Relaxed crystal structures

Be4SbTe2I (I-42m), relaxed in r2SCAN+rVV10:
{"group": "I-42m", "cell": {"a": 5.682, "c": 11.405}, "sites": [["I", "2a", 0, 0, 0], ["Sb", "2b", 0, 0, 0.5], ["Te", "4d", 0, 0.5, 0.25], ["Be", "8i", 0.2666, 0.2666, 0.1286]]}

Tl2BeTe2 (P-4m2), relaxed in r2SCAN+rVV10:
{"group": "P-4m2", "cell": {"a": 4.075, "c": 8.717}, "sites": [["Be", "1a", 0, 0, 0], ["Te", "2g", 0, 0.5, 0.1649], ["Tl", "2g", 0, 0.5, 0.6463]]}

AuThNTe (P4/nmm), relaxed in r2SCAN+rVV10:
{"group": "P4/nmm", "origin": 2, "cell": {"a": 4.145, "c": 10.017}, "sites": [["N", "2a", 0.75, 0.25, 0], ["Au", "2b", 0.75, 0.25, 0.5], ["Th", "2c", 0.25, 0.25, 0.1131], ["Te", "2c", 0.25, 0.25, 0.7021]]}

Be2PoTe (R3m), relaxed in r2SCAN+rVV10:
{"group": "R3m", "cell": {"a": 4.059, "c": 19.898}, "sites": [["Be", "3a", 0, 0, 0], ["Te", "3a", 0, 0, 0.1224], ["Be", "3a", 0, 0, 0.4948], ["Po", "3a", 0, 0, 0.6223]]}

BeZnPoTe (Pmn21), relaxed in r2SCAN+rVV10:
{"group": "Pmn2_1", "cell": {"a": 4.194, "b": 8.473, "c": 5.95}, "sites": [["Zn", "2a", 0, 0.1416, 0], ["Po", "2a", 0, 0.861, 0.781], ["Be", "2a", 0, 0.61, 0.0135], ["Te", "2a", 0, 0.3931, 0.7407]]}

Be3ZnPo2Te2 (Pm), relaxed in r2SCAN+rVV10:
{"group": "Pm", "cell": {"a": 8.298, "b": 4.124, "c": 5.852, "beta": 90.09}, "sites": [["Zn", "1a", 0, 0, 0], ["Po", "1b", 0.9954, 0.5, 0.2898], ["Be", "1b", 0.2581, 0.5, 0.5164], ["Te", "1a", 0.2601, 0, 0.7496], ["Be", "1a", 0.4863, 0, 0.0153], ["Te", "1b", 0.4891, 0.5, 0.2512], ["Be", "1b", 0.7276, 0.5, 0.5008], ["Po", "1a", 0.7274, 0, 0.7508]]}

BeZnPoTe (Pmc21), relaxed in r2SCAN+rVV10:
{"group": "Pmc2_1", "cell": {"a": 4.201, "b": 7.29, "c": 6.919}, "sites": [["Zn", "2a", 0, 0.3225, 0], ["Po", "2a", 0, 0.3196, 0.3914], ["Be", "2b", 0.5, 0.8452, 0.0087], ["Te", "2b", 0.5, 0.8506, 0.3637]]}

ZnBeTe2 (Pmn21), relaxed in r2SCAN+rVV10:
{"group": "Pmn2_1", "cell": {"a": 4.134, "b": 8.298, "c": 5.859}, "sites": [["Zn", "2a", 0, 0.1342, 0], ["Te", "2a", 0, 0.8626, 0.7711], ["Be", "2a", 0, 0.6169, -0.0012], ["Te", "2a", 0, 0.3888, 0.7329]]}

Be3ZnPo2Te2 (C2), relaxed in r2SCAN+rVV10:
{"group": "I2", "cell": {"a": 5.856, "b": 5.856, "c": 11.672, "beta": 90.2}, "sites": [["Zn", "2a", 0, 0.988, 0], ["Be", "2b", 0.5, 0.5123, 0], ["Be", "4c", 0.9873, 0.4988, 0.25], ["Po", "4c", 0.2624, 0.2625, 0.1297], ["Te", "4c", 0.7371, 0.7373, 0.1301]]}

Be3ZnPo2Te2 (Pm), relaxed in r2SCAN+rVV10:
{"group": "Pm", "cell": {"a": 7.155, "b": 4.122, "c": 6.801, "beta": 89.9}, "sites": [["Zn", "1a", 0.325, 0, 0], ["Po", "1a", 0.3307, 0, 0.3947], ["Be", "1a", 0.6763, 0, 0.4947], ["Po", "1a", 0.679, 0, 0.8699], ["Be", "1b", 0.8367, 0.5, 0.0071], ["Te", "1b", 0.832, 0.5, 0.3706], ["Be", "1b", 0.1517, 0.5, 0.5075], ["Te", "1b", 0.1457, 0.5, 0.8663]]}
